Relaxed structures: Fd-3m LaPt2(111) on P63/mmc Ru(0001)

1 cell of LaPt2(111) on 4 of Ru(0001), with [01-1] along [11-20]; the film is strained by −2.1% and −2.1% in the plane and +2.2% along its normal. The learned potential PET-MAD placed the film on the substrate, for up to three pairs of terminations. DFT then relaxed up to 6 Å on each side of the interface, with the rest of the substrate held and the rest of the film rigid, and the same atoms of each slab alone.

The interface (6 La, 12 Pt and 24 Ru atoms), relaxed in r2SCAN+rVV10:
42
Lattice="5.3983 0 0 -2.6992 4.6751 0 0 0 40.32" pbc="T T F"
Ru 0.001 1.557 7.305
Ru 2.7 1.557 7.305
Ru -1.349 3.895 7.305
Ru 1.35 3.895 7.305
Ru 1.35 0.779 9.357
Ru 4.049 0.779 9.357
Ru 0 3.117 9.357
Ru 2.699 3.117 9.357
Ru -0.001 1.557 11.509
Ru 2.699 1.557 11.509
Ru -1.35 3.895 11.509
Ru 1.349 3.895 11.509
Ru 4.03 0.777 13.65
Ru -0.009 3.132 13.65
Ru 2.692 3.119 13.628
Ru 1.346 0.779 13.652
Ru -0.006 1.56 15.733
Ru 2.697 1.567 15.775
Ru -1.36 3.891 15.775
Ru 1.357 3.889 15.776
Ru 1.3 0.806 17.809
Ru 4.083 0.799 17.813
Ru -0.002 3.073 17.814
Ru 2.692 3.119 17.863
Pt 0.004 1.55 20.074
La 0.001 4.667 20.42
Pt 1.355 2.331 22.319
Pt 4.046 2.334 22.315
Pt 2.699 4.664 22.319
La 0.005 4.668 23.886
Pt 2.7 3.11 24.596
La -0.001 1.554 25.133
Pt 2.703 1.556 26.862
Pt -1.349 3.892 26.854
Pt 1.349 3.891 26.864
La -0.004 1.552 28.556
Pt -0.006 4.669 29.143
La 2.695 3.115 29.698
Pt 1.349 0.795 31.466
Pt 4.063 0.776 31.459
Pt -0.009 3.111 31.472
La 2.683 3.109 33.01

The strained slab of Fd-3m LaPt2(111) alone (6 La and 12 Pt atoms), relaxed in r2SCAN+rVV10:
18
Lattice="5.3983 0 0 -2.6992 4.6751 0 0 0 26.88" pbc="T T F"
Pt 0.008 1.558 6.994
La 2.691 0.001 7.272
Pt 1.348 2.331 9.235
Pt 4.054 2.327 9.235
Pt -2.692 4.673 9.232
La 0.005 4.668 10.813
Pt 2.696 3.113 11.479
La -0.004 1.557 12.063
Pt 2.707 1.554 13.761
Pt -1.345 3.889 13.753
Pt 1.353 3.889 13.763
La 0 1.549 15.455
Pt -0.001 4.666 16.042
La 2.699 3.112 16.597
Pt 1.353 0.792 18.366
Pt 4.067 0.774 18.358
Pt -0.004 3.109 18.371
La 2.687 3.107 19.908

The interface (6 La, 12 Pt and 24 Ru atoms), relaxed in r2SCAN+rVV10:
42
Lattice="5.3983 0 0 -2.6992 4.6751 0 0 0 38.4" pbc="T T F"
Ru 0.001 1.557 6.976
Ru 2.7 1.557 6.976
Ru -1.349 3.895 6.976
Ru 1.35 3.895 6.976
Ru 1.35 0.779 9.029
Ru 4.049 0.779 9.029
Ru 0 3.117 9.029
Ru 2.699 3.117 9.029
Ru -0.001 1.557 11.18
Ru 2.699 1.557 11.18
Ru -1.35 3.895 11.18
Ru 1.349 3.895 11.18
Ru 1.332 0.787 13.315
Ru 4.049 0.787 13.309
Ru -0.008 3.11 13.309
Ru 2.692 3.119 13.32
Ru 2.698 1.508 15.416
Ru -0.008 1.561 15.447
Ru -1.308 3.919 15.416
Ru 1.301 3.921 15.414
Ru 2.691 3.12 17.337
Ru 1.321 0.793 17.598
Ru 4.063 0.782 17.603
Ru 0.002 3.098 17.604
La 2.696 3.11 19.8
Pt -0.001 1.552 19.987
La -0.009 4.672 20.507
Pt 5.391 0.008 22.398
Pt 1.332 2.328 22.397
Pt 4.053 2.327 22.395
La -0.003 4.67 24.018
Pt 2.691 3.112 24.675
La -0.008 1.557 25.236
Pt 2.695 1.559 26.936
Pt -1.357 3.894 26.928
Pt 1.341 3.894 26.938
La -0.013 1.553 28.667
Pt -0.013 4.67 29.172
La 2.685 3.114 30.241
Pt 1.315 0.79 31.41
Pt 4.052 0.791 31.413
Pt -0.014 3.098 31.414

The strained slab of Fd-3m LaPt2(111) alone (6 La and 12 Pt atoms), relaxed in r2SCAN+rVV10:
18
Lattice="5.3983 0 0 -2.6992 4.6751 0 0 0 25.6" pbc="T T F"
La 2.7 3.102 6.861
Pt 0.003 1.542 7.451
La -0.002 4.665 8.121
Pt 4.036 2.335 9.739
Pt 1.345 2.335 9.754
Pt 2.689 4.666 9.759
La 0 4.665 11.491
Pt 2.69 3.109 12.057
La -0.008 1.553 12.637
Pt 2.695 1.556 14.338
Pt -1.357 3.891 14.33
Pt 1.341 3.89 14.339
La -0.012 1.55 16.068
Pt -0.012 4.667 16.573
La 2.685 3.11 17.642
Pt 1.316 0.787 18.811
Pt 4.052 0.788 18.814
Pt -0.013 3.095 18.815

The interface (6 La, 12 Pt and 24 Ru atoms), relaxed in r2SCAN+rVV10:
42
Lattice="5.3983 0 0 -2.6992 4.6751 0 0 0 40.32" pbc="T T F"
Ru 0.001 1.557 7.093
Ru 2.7 1.557 7.093
Ru -1.349 3.895 7.093
Ru 1.35 3.895 7.093
Ru 1.35 0.779 9.145
Ru 4.049 0.779 9.145
Ru 0 3.117 9.145
Ru 2.699 3.117 9.145
Ru -0.001 1.557 11.296
Ru 2.699 1.557 11.296
Ru -1.35 3.895 11.296
Ru 1.349 3.895 11.296
Ru 1.342 0.782 13.439
Ru 4.042 0.777 13.425
Ru -0.003 3.122 13.425
Ru 2.686 3.123 13.427
Ru -0.019 1.568 15.542
Ru 2.712 1.567 15.543
Ru -1.352 3.878 15.543
Ru 1.344 3.897 15.557
Ru 1.342 0.783 17.559
Ru 4.048 0.777 17.63
Ru 0.002 3.115 17.632
Ru 2.686 3.121 17.628
La 1.387 0.744 20.167
Pt 4.073 0.741 21.938
Pt 0.035 3.096 21.934
Pt 2.713 3.096 21.934
La 1.369 0.758 23.525
Pt -1.327 2.318 24.196
La 1.376 3.872 24.773
Pt 0.02 1.537 26.461
Pt 2.723 1.536 26.47
Pt -1.331 3.876 26.471
La 1.364 3.877 28.157
Pt 1.365 0.762 28.739
La -1.333 2.319 29.406
Pt 1.369 2.321 31.011
Pt -2.68 4.657 31.003
Pt 0.018 4.655 31.007
La -1.333 2.33 33
Pt 1.377 3.898 33.251

The strained slab of Fd-3m LaPt2(111) alone (6 La and 12 Pt atoms), relaxed in r2SCAN+rVV10:
18
Lattice="5.3983 0 0 -2.6992 4.6751 0 0 0 26.88" pbc="T T F"
La 1.365 0.744 6.987
Pt 4.218 0.758 8.537
Pt 2.628 2.975 8.544
Pt -0.05 3.243 8.529
La 1.373 0.768 10.293
Pt -1.32 2.329 10.834
La 1.387 3.88 11.421
Pt 0.027 1.544 13.123
Pt 2.729 1.542 13.131
Pt -1.324 3.882 13.133
La 1.371 3.883 14.819
Pt 1.372 0.768 15.401
La -1.326 2.325 16.068
Pt 1.376 2.327 17.673
Pt -2.674 4.664 17.665
Pt 0.024 4.662 17.668
La -1.327 2.336 19.661
Pt 1.384 3.904 19.913
